Relaxed structures: Pm-3m CoAl(111) on P63mc CdS(10-10)

2 cells of CoAl(111) on 1 of CdS(10-10), with [10-1] along [1-210]; the film is strained by +4.2% and −2.0% in the plane and +0.0% along its normal. The learned potential PET-MAD placed the film on the substrate, for up to three pairs of terminations. DFT then relaxed up to 6 Å on each side of the interface, with the rest of the substrate held and the rest of the film rigid, and the same atoms of each slab alone.

The interface (16 Al, 12 Cd, 16 Co and 12 S atoms), relaxed in r2SCAN+rVV10:
56
Lattice="4.1492 0 0 0 6.7608 0 0 0 46.08" pbc="T T F"
S 2.075 4.019 6.81
Cd 2.078 6.305 7.562
Cd 0 3.365 8.05
S 0.002 0.775 8.199
S 0 4.176 10.516
Cd 0 6.713 10.618
S 2.075 0.842 11.742
Cd 2.075 3.383 11.742
Cd 2.075 0.003 14.138
S 2.075 4.223 14.138
S 0 0.842 15.336
Cd 0 3.383 15.336
Cd 0 0.003 17.731
S 0 4.223 17.731
S 2.075 0.842 18.929
Cd 2.075 3.383 18.929
Cd 2.075 0.003 21.325
S 2.075 4.223 21.325
S 0.022 0.863 22.512
Cd 0.012 3.4 22.536
S 3.598 4.329 24.813
Cd 0.454 0.292 24.899
Cd 1.504 4.814 26.176
S 2.972 1.574 26.527
Co 3.504 3.535 27.218
Co 1.501 0.357 27.366
Al 3.491 5.932 28.007
Al 1.364 2.64 28.071
Co 3.467 1.47 28.779
Co 1.352 4.875 28.857
Al 3.43 3.746 29.634
Al 1.368 0.363 29.688
Co 1.354 2.625 30.478
Co 3.433 6.01 30.467
Al 3.432 1.509 31.263
Al 1.358 4.888 31.27
Co 1.355 0.391 32.095
Co 3.428 3.769 32.081
Al 1.355 2.653 32.899
Al 3.43 6.034 32.899
Co 3.43 1.526 33.712
Co 1.355 4.907 33.712
Al 1.355 0.408 34.513
Al 3.429 3.788 34.513
Co 1.356 2.669 35.32
Co 3.431 6.049 35.32
Al 3.43 1.546 36.138
Al 1.356 4.926 36.138
Co 1.357 0.435 36.902
Co 3.432 3.816 36.902
Al 1.357 2.686 37.836
Al 3.431 6.066 37.836
Co 3.433 1.57 38.497
Co 1.358 4.95 38.497
Al 1.355 0.445 39.32
Al 3.43 3.826 39.32

The strained slab of Pm-3m CoAl(111) alone (16 Al and 16 Co atoms), relaxed in r2SCAN+rVV10:
32
Lattice="4.1492 0 0 0 6.7608 0 0 0 25.6" pbc="T T F"
Co 1.393 0.123 6.818
Co 3.468 3.503 6.818
Al 1.393 2.43 7.442
Al 3.468 5.81 7.442
Co 3.468 1.315 8.269
Co 1.394 4.696 8.269
Al 1.394 0.202 9.101
Al 3.468 3.582 9.101
Co 1.394 2.457 9.92
Co 3.469 5.837 9.92
Al 3.468 1.339 10.691
Al 1.394 4.72 10.691
Co 1.394 0.218 11.534
Co 3.469 3.598 11.534
Al 1.394 2.482 12.333
Al 3.469 5.862 12.333
Co 3.469 1.355 13.146
Co 1.394 4.735 13.146
Al 1.394 0.236 13.946
Al 3.468 3.617 13.946
Co 1.395 2.497 14.754
Co 3.47 5.878 14.754
Al 3.469 1.374 15.571
Al 1.395 4.755 15.571
Co 1.396 0.264 16.335
Co 3.47 3.644 16.335
Al 1.395 2.514 17.27
Al 3.47 5.894 17.27
Co 3.472 1.398 17.93
Co 1.397 4.778 17.93
Al 1.394 0.274 18.754
Al 3.469 3.654 18.754

The interface (16 Al, 12 Cd, 16 Co and 12 S atoms), relaxed in r2SCAN+rVV10:
56
Lattice="4.1492 0 0 0 6.7608 0 0 0 48" pbc="T T F"
S 2.075 4.019 7.349
Cd 2.078 6.305 8.101
Cd 0 3.365 8.589
S 0.002 0.775 8.738
S 0 4.176 11.055
Cd 0 6.713 11.157
S 2.075 0.842 12.281
Cd 2.075 3.383 12.281
Cd 2.075 0.003 14.677
S 2.075 4.223 14.677
S 0 0.842 15.875
Cd 0 3.383 15.875
Cd 0 0.003 18.27
S 0 4.223 18.27
S 2.075 0.842 19.468
Cd 2.075 3.383 19.468
Cd 2.075 0.003 21.863
S 2.075 4.223 21.863
Cd 0.01 3.38 23.041
S 0.018 0.828 23.102
S 3.851 4.159 25.401
Cd 4.036 6.653 25.426
Cd 1.723 3.937 26.987
S 3.014 0.991 27.396
Al 3.711 3.001 28.8
Al 1.609 6.392 28.755
Co 1.615 4.135 29.527
Co 3.743 0.742 29.554
Al 1.618 1.874 30.312
Al 3.682 5.259 30.29
Co 1.604 6.369 31.144
Co 3.689 3.003 31.159
Al 1.613 4.115 31.948
Al 3.684 0.73 31.951
Co 1.613 1.855 32.768
Co 3.684 5.234 32.767
Al 3.687 2.974 33.577
Al 1.611 6.353 33.572
Co 3.686 0.712 34.387
Co 1.612 4.092 34.387
Al 1.612 1.839 35.2
Al 3.686 5.219 35.2
Co 3.687 2.956 35.995
Co 1.613 6.336 35.995
Al 3.687 0.698 36.832
Al 1.612 4.078 36.832
Co 1.614 1.817 37.596
Co 3.688 5.197 37.596
Al 3.688 2.94 38.417
Al 1.613 6.321 38.417
Co 3.689 0.674 39.254
Co 1.614 4.054 39.254
Al 1.614 1.786 40.091
Al 3.689 5.166 40.091
Co 3.69 2.861 40.686
Co 1.615 6.242 40.686

The strained slab of Pm-3m CoAl(111) alone (16 Al and 16 Co atoms), relaxed in r2SCAN+rVV10:
32
Lattice="4.1492 0 0 0 6.7608 0 0 0 25.6" pbc="T T F"
Al 3.698 3.002 6.791
Al 1.623 6.382 6.791
Co 3.698 0.743 7.664
Co 1.623 4.123 7.664
Al 1.623 1.855 8.305
Al 3.698 5.235 8.305
Co 3.698 2.988 9.248
Co 1.623 6.368 9.248
Al 3.698 0.716 10.013
Al 1.623 4.096 10.013
Co 1.623 1.839 10.842
Co 3.698 5.219 10.842
Al 3.698 2.957 11.639
Al 1.623 6.337 11.639
Co 3.697 0.695 12.456
Co 1.623 4.076 12.456
Al 1.623 1.822 13.269
Al 3.697 5.202 13.269
Co 3.698 2.939 14.064
Co 1.624 6.319 14.064
Al 3.698 0.681 14.9
Al 1.623 4.061 14.9
Co 1.625 1.8 15.665
Co 3.699 5.181 15.665
Al 3.699 2.923 16.486
Al 1.624 6.304 16.486
Co 3.7 0.657 17.322
Co 1.625 4.037 17.322
Al 1.625 1.769 18.16
Al 3.7 5.149 18.16
Co 3.701 2.844 18.754
Co 1.627 6.225 18.754
